Relaxed surfaces of BaAuAs (P63/mmc)

Miller indices refer to the conventional cell with roughly a = 4.5 Å, c = 8.9 Å. A slab's termination, or an adsorbate's site, needn't be the most stable one. Unless it was free, the lattice is the bulk crystal's, which may come from another functional.

A (10-12) slab (10 As, 10 Au and 10 Ba atoms), relaxed in r2SCAN:
30
Lattice="4.574 0 0 0 12.086 0 0 0 28.7631" pbc="T T F"
As 0 10.331 8.035
Au 2.287 4.076 8.182
Ba 2.287 0.644 8.26
Ba 0 6.958 8.509
As 0 3.442 8.802
Au 2.287 9.477 8.847
Au 0 1.673 10.831
As 2.287 7.656 10.907
Ba 0 10.301 11.36
Ba 2.287 4.26 11.482
As 2.287 0.865 11.81
Au 0 6.827 11.892
Au 2.287 11.202 13.824
As 0 5.13 13.944
Ba 0 1.699 14.382
Ba 2.287 7.742 14.382
As 0 10.355 14.819
Au 2.287 4.283 14.939
Au 0 8.658 16.871
As 2.287 2.534 16.953
Ba 2.287 11.225 17.281
Ba 0 5.184 17.403
Au 0 1.726 17.932
As 2.287 7.829 17.856
Au 2.287 6.008 19.916
As 0 12.043 19.961
Ba 0 8.527 20.254
Ba 2.287 2.755 20.504
Au 2.287 11.409 20.581
As 0 5.153 20.728

A (11-24) slab (14 As, 14 Au and 14 Ba atoms), relaxed in r2SCAN:
42
Lattice="7.9225 0 0 0 12.9226 0 0 0 25.4919" pbc="T T F"
As 6.579 0.136 7.923
Ba 7.834 3.159 7.943
As 1.344 6.598 7.923
Ba 0.089 9.62 7.943
Au 6.842 6.2 8.327
Au 1.08 12.661 8.327
Au 2.503 4.845 9.403
Au 5.42 11.307 9.403
Ba 3.945 1.535 9.476
As 5.115 4.757 9.476
Ba 3.977 7.996 9.476
As 2.807 11.218 9.476
As 1.297 3.153 11.055
Au 6.566 3.227 11.053
As 6.625 9.614 11.055
Au 1.357 9.688 11.053
Ba 0.083 6.442 11.276
Ba 7.839 12.903 11.276
Au 2.614 1.597 12.746
As 5.217 1.597 12.746
Ba 3.961 4.827 12.746
As 2.706 8.058 12.746
Au 5.309 8.058 12.746
Ba 3.961 11.289 12.746
Ba 7.839 3.213 14.216
Ba 0.083 9.674 14.216
As 1.297 0.041 14.437
Au 1.357 6.428 14.439
As 6.625 6.502 14.437
Au 6.566 12.89 14.439
Ba 3.945 1.659 16.016
As 2.807 4.898 16.015
Ba 3.977 8.12 16.016
As 5.115 11.359 16.015
Au 5.42 4.81 16.089
Au 2.503 11.271 16.089
Au 1.08 3.455 17.165
Au 6.842 9.916 17.165
Ba 7.834 0.034 17.549
Ba 0.089 6.496 17.549
As 6.579 3.057 17.569
As 1.344 9.518 17.569

A (10-11) slab (16 As, 16 Au and 16 Ba atoms), relaxed in r2SCAN:
48
Lattice="9.1481 0 0 2.287 9.9497 0 0 0 30.3351" pbc="T T F"
Ba 2.279 9.844 8.253
Au 4.59 7.161 8.597
Au 9.119 7.165 8.596
As 6.854 6.51 9.236
As 2.282 6.796 9.376
Ba 4.572 4.024 9.679
Ba 9.158 4.096 9.807
As 2.226 1.566 10.042
As 6.923 1.568 10.046
Au 4.574 1.064 11.055
Au 9.148 1.027 11.338
Ba 4.641 8.436 11.597
Ba 9.08 8.437 11.603
Au 6.85 5.733 11.78
Au 2.292 5.764 11.847
As 4.577 5.228 12.978
As 9.141 5.244 13.001
Ba 2.318 2.594 13.333
Ba 6.83 2.591 13.332
As 2.287 9.91 13.73
As 6.861 9.94 13.684
Au 4.591 9.414 14.89
Au 9.13 9.423 14.895
Ba 2.286 6.804 15.167
Ba 6.862 6.787 15.168
Au 4.557 4.177 15.446
Au 9.166 4.168 15.44
As 6.861 3.681 16.605
As 2.287 3.651 16.651
Ba 4.543 1.047 17.002
Ba 9.179 1.05 17.003
As 9.155 8.347 17.334
As 4.571 8.363 17.357
Au 6.856 7.827 18.488
Au 2.298 7.859 18.555
Ba 4.507 5.155 18.738
Ba 9.216 5.155 18.732
Au 6.861 2.614 18.997
Au 2.287 2.578 19.281
As 4.635 2.076 20.293
As 9.086 2.073 20.289
Ba 9.138 9.495 20.528
Ba 4.576 9.567 20.657
As 6.866 6.795 20.959
As 2.294 7.082 21.099
Au 4.558 6.43 21.738
Au 9.177 6.426 21.739
Ba 6.869 3.747 22.082

A (11-23) slab (24 As, 24 Au and 24 Ba atoms), relaxed in r2SCAN:
72
Lattice="12.086 0 0 -5.1933 14.9697 0 0 0 26.7687" pbc="T T F"
Ba 6.808 14.778 8.088
As 6.772 5.111 8.236
As 4.409 12.693 8.368
Ba 3.304 5.389 8.847
Au 5.78 7.302 8.764
Au 3.326 14.9 8.836
Ba 0.777 12.933 8.888
As -2.578 13.213 9.132
As 0.09 5.623 9.237
Ba 9.271 3.472 9.517
Au 0.508 3.208 9.607
Ba 6.758 10.598 9.591
Au -2.062 10.816 9.648
Au 5.895 3.608 10.074
Au 3.385 11.086 10.104
As 6.743 1.117 10.167
As 4.156 8.601 10.212
Ba 0.802 8.648 10.631
Ba 3.414 1.228 10.72
As -0.05 1.224 11.042
Au -1.686 6.311 10.984
As -2.532 8.815 11.097
Au -4.283 13.643 11.057
Ba 6.948 6.534 11.597
Ba 4.332 13.985 11.704
Au 0.856 14.281 11.937
As 4.211 4.293 12.018
Au 3.445 6.8 11.969
As 1.615 11.746 11.971
Ba 0.817 4.575 12.59
Ba -1.726 12.012 12.602
Au 10.337 2.213 12.851
As 9.458 4.644 12.873
Au 7.816 9.651 12.87
As 6.892 12.092 12.926
Ba 6.877 2.422 13.353
Ba 4.312 9.845 13.416
As 4.297 0.175 13.843
Au 3.372 2.616 13.898
As 1.731 7.623 13.896
Au 0.852 10.054 13.918
Ba 0.829 0.256 14.167
Ba -1.714 7.693 14.179
As 9.574 0.521 14.797
Au 7.744 5.468 14.8
As 6.977 7.975 14.751
Au 5.139 12.956 14.832
Ba 1.664 13.252 15.064
Ba 4.24 5.733 15.171
As 1.634 3.452 15.672
As -0.847 11.043 15.727
Au -1.807 13.594 15.712
Au 0.789 5.956 15.784
Ba 7.775 11.039 16.049
Ba 10.386 3.62 16.137
As 7.033 3.666 16.557
As 4.446 11.15 16.602
Au 7.804 1.181 16.664
Au 5.294 8.66 16.695
Au 1.164 1.451 17.121
Ba 4.431 1.67 17.177
Au -1.405 9.06 17.162
Ba 1.917 8.795 17.252
As -0.987 6.645 17.531
As -3.513 14.024 17.636
Ba 7.885 6.879 17.922
Au 2.669 12.337 17.933
Ba 5.219 14.304 17.881
Au 5.409 4.965 18.004
As 1.586 14.544 18.401
As 4.416 7.156 18.533
Ba -0.812 12.459 18.681
